Relaxed point defects in Sr3Pd4As4 (Pmmm)

Each is one defect in a periodic cell, named by the atoms that it adds and removes. Nearby atoms may have rearranged, and its site needn't be the most stable one. Unless it was free, the lattice is the bulk crystal's, which may come from another functional.

One Sr vacancy (As20Pd20Sr14), relaxed in r2SCAN:
54
Lattice="8.6364 -4.3483 0 4.3182 8.6965 0 4.3182 0 12.6975" pbc="T T T"
Sr 4.255 0.017 0.008
Sr 8.596 -0.04 0.008
Sr 8.65 4.335 0.007
Sr 4.31 4.385 0.009
As 6.439 -2.194 1.252
As 2.12 2.173 1.257
As 6.452 2.172 1.28
As 10.778 2.172 1.256
As 6.462 6.536 1.257
Pd 2.101 0.005 2.418
Pd 6.444 -0.018 2.411
Pd 10.771 0 2.406
Pd 10.803 4.339 2.42
Pd 6.461 4.36 2.414
Sr 8.609 -2.189 3.771
Sr 4.287 2.162 3.797
Sr 8.617 2.182 3.799
Sr 12.932 2.184 3.775
Sr 8.612 6.52 3.791
As 2.129 -0.006 4.908
As 6.457 -0.004 4.905
As 10.769 -0.002 4.902
As 6.449 4.344 4.907
As 10.773 4.343 4.907
Pd 10.769 -2.172 6.356
Pd 4.298 0 6.353
Pd 8.617 -0.004 6.355
Pd 12.931 0.001 6.357
Pd 6.447 2.175 6.357
Pd 10.78 2.175 6.357
Pd 8.612 4.354 6.36
Pd 12.931 4.35 6.361
Pd 6.459 6.521 6.358
Pd 10.773 6.524 6.357
As 6.454 0.008 7.807
As 10.777 0.006 7.807
As 6.457 4.352 7.813
As 10.771 4.355 7.809
As 15.099 4.356 7.806
Sr 8.613 -2.17 8.923
Sr 4.293 2.167 8.94
Sr 8.609 2.168 8.916
Sr 12.94 2.188 8.917
Sr 8.617 6.538 8.941
Pd 6.419 0.011 10.293
Pd 10.763 -0.009 10.299
Pd 15.126 4.345 10.297
Pd 6.455 4.352 10.308
Pd 10.78 4.368 10.303
As 10.775 2.178 11.435
As 10.758 -2.185 11.457
As 6.446 2.178 11.457
As 15.106 2.178 11.46
As 10.782 6.544 11.462
